Relaxed crystal structures

Ba6Bi6O17 (Immm), relaxed in r2SCAN:
{"group": "Immm", "cell": {"a": 6.242, "b": 8.566, "c": 18.798}, "sites": [["Ba", "2a", 0, 0, 0], ["Ba", "2d", 0.5, 0, 0.5], ["Ba", "4i", 0, 0, 0.3208], ["Ba", "4j", 0.5, 0, 0.1612], ["Bi", "4h", 0, 0.2443, 0.5], ["Bi", "8l", 0, 0.2503, 0.1658], ["O", "2b", 0, 0.5, 0.5], ["O", "4i", 0, 0, 0.1733], ["O", "4j", 0.5, 0, 0.3397], ["O", "8k", 0.25, 0.25, 0.25], ["O", "16o", 0.2467, 0.2409, 0.0833]]}

Ba4InBi4 (P42/nmc), relaxed in r2SCAN:
{"group": "P4_2/nmc", "origin": 2, "cell": {"a": 10.282, "c": 7.422}, "sites": [["Ba", "8g", 0.25, 0.0132, 0.549], ["In", "2a", 0.75, 0.25, 0.75], ["Bi", "8g", 0.25, 0.5101, 0.0345]]}

CsBa2Bi2O7 (I4mm), relaxed in r2SCAN:
{"group": "I4mm", "cell": {"a": 4.333, "c": 22.525}, "sites": [["Cs", "2a", 0, 0, 0], ["Ba", "2a", 0, 0, 0.1847], ["Ba", "2a", 0, 0, 0.3768], ["Bi", "2a", 0, 0, 0.588], ["Bi", "2a", 0, 0, 0.7851], ["O", "2a", 0, 0, 0.4952], ["O", "2a", 0, 0, 0.6931], ["O", "2a", 0, 0, 0.8764], ["O", "4b", 0, 0.5, 0.1036], ["O", "4b", 0, 0.5, 0.2875]]}

CsBa2Bi2O7 (I4/mmm), relaxed in r2SCAN:
{"group": "I4/mmm", "cell": {"a": 4.363, "c": 22.021}, "sites": [["Cs", "2b", 0, 0, 0.5], ["Ba", "4e", 0, 0, 0.314], ["Bi", "4e", 0, 0, 0.0989], ["O", "2a", 0, 0, 0], ["O", "4e", 0, 0, 0.1956], ["O", "8g", 0, 0.5, 0.1065]]}

Ba11Cd8Bi14 (C2/m), relaxed in r2SCAN:
{"group": "C2/m", "cell": {"a": 28.903, "b": 4.936, "c": 17.075, "beta": 91.33}, "sites": [["Ba", "2a", 0, 0, 0], ["Ba", "4i", 0.1177, 0, 0.163], ["Ba", "4i", 0.1553, 0, 0.9026], ["Ba", "4i", 0.2439, 0, 0.7087], ["Ba", "4i", 0.3544, 0, 0.4613], ["Ba", "4i", 0.4898, 0, 0.632], ["Cd", "4i", 0.0946, 0, 0.6893], ["Cd", "4i", 0.1217, 0, 0.3931], ["Cd", "4i", 0.2987, 0, 0.9597], ["Cd", "4i", 0.4399, 0, 0.157], ["Bi", "4i", 0.0094, 0, 0.7907], ["Bi", "4i", 0.0589, 0, 0.5244], ["Bi", "4i", 0.2274, 0, 0.4563], ["Bi", "4i", 0.2412, 0, 0.1148], ["Bi", "4i", 0.3515, 0, 0.2578], ["Bi", "4i", 0.3652, 0, 0.6913], ["Bi", "4i", 0.406, 0, 0.9865]]}

Ba5Ga2Bi (I4/mcm), relaxed in r2SCAN:
{"group": "I4/mcm", "cell": {"a": 9, "c": 16.402}, "sites": [["Ba", "4c", 0, 0, 0], ["Ba", "16l", 0.1771, 0.6771, 0.1419], ["Ga", "8h", 0.3983, 0.8983, 0], ["Bi", "4a", 0, 0, 0.25]]}

Ba5Ag2Bi (I4/mcm), relaxed in r2SCAN:
{"group": "I4/mcm", "cell": {"a": 9.136, "c": 15.831}, "sites": [["Ba", "4c", 0, 0, 0], ["Ba", "16l", 0.166, 0.666, 0.1444], ["Ag", "8h", 0.3801, 0.8801, 0], ["Bi", "4a", 0, 0, 0.25]]}

Ba7Bi3O2 (I4/mmm), relaxed in r2SCAN:
{"group": "I4/mmm", "cell": {"a": 5.373, "c": 29.577}, "sites": [["Ba", "2a", 0, 0, 0], ["Ba", "4e", 0, 0, 0.2009], ["Ba", "8g", 0, 0.5, 0.0948], ["Bi", "2b", 0, 0, 0.5], ["Bi", "4e", 0, 0, 0.3209], ["O", "4e", 0, 0, 0.0915]]}

Ba11Mg8Bi14 (C2/m), relaxed in r2SCAN:
{"group": "C2/m", "cell": {"a": 28.952, "b": 4.905, "c": 17.114, "beta": 91.36}, "sites": [["Ba", "2a", 0, 0, 0], ["Ba", "4i", 0.1154, 0, 0.1622], ["Ba", "4i", 0.1562, 0, 0.899], ["Ba", "4i", 0.2441, 0, 0.7152], ["Ba", "4i", 0.3521, 0, 0.4597], ["Ba", "4i", 0.4885, 0, 0.6246], ["Mg", "4i", 0.0913, 0, 0.6916], ["Mg", "4i", 0.1243, 0, 0.3937], ["Mg", "4i", 0.2947, 0, 0.9627], ["Mg", "4i", 0.4403, 0, 0.1641], ["Bi", "4i", 0.0088, 0, 0.7895], ["Bi", "4i", 0.0631, 0, 0.5244], ["Bi", "4i", 0.2277, 0, 0.4527], ["Bi", "4i", 0.2395, 0, 0.1132], ["Bi", "4i", 0.355, 0, 0.26], ["Bi", "4i", 0.3642, 0, 0.6875], ["Bi", "4i", 0.4036, 0, 0.9919]]}

Ba4InBi4 (P-43n), relaxed in r2SCAN:
{"group": "P-43n", "cell": {"a": 14.642}, "sites": [["Ba", "8e", 0.3608, 0.3608, 0.3608], ["Ba", "24i", 0.1043, 0.3607, 0.1302], ["In", "2a", 0, 0, 0], ["In", "6c", 0.25, 0.5, 0], ["Bi", "8e", 0.1153, 0.1153, 0.1153], ["Bi", "24i", 0.3605, 0.378, 0.1143]]}

Ba11Cd8Bi14 (C2/m), relaxed in PBEsol:
{"group": "C2/m", "cell": {"a": 28.114, "b": 4.922, "c": 16.759, "beta": 91.91}, "sites": [["Ba", "2a", 0, 0, 0], ["Ba", "4i", 0.1195, 0, 0.1636], ["Ba", "4i", 0.1544, 0, 0.9046], ["Ba", "4i", 0.243, 0, 0.704], ["Ba", "4i", 0.3548, 0, 0.4624], ["Ba", "4i", 0.4912, 0, 0.6349], ["Cd", "4i", 0.0955, 0, 0.6896], ["Cd", "4i", 0.1213, 0, 0.3912], ["Cd", "4i", 0.2985, 0, 0.9574], ["Cd", "4i", 0.4404, 0, 0.1547], ["Bi", "4i", 0.0088, 0, 0.7909], ["Bi", "4i", 0.0574, 0, 0.5236], ["Bi", "4i", 0.2271, 0, 0.4568], ["Bi", "4i", 0.2441, 0, 0.1165], ["Bi", "4i", 0.3507, 0, 0.2556], ["Bi", "4i", 0.3663, 0, 0.6936], ["Bi", "4i", 0.407, 0, 0.9831]]}
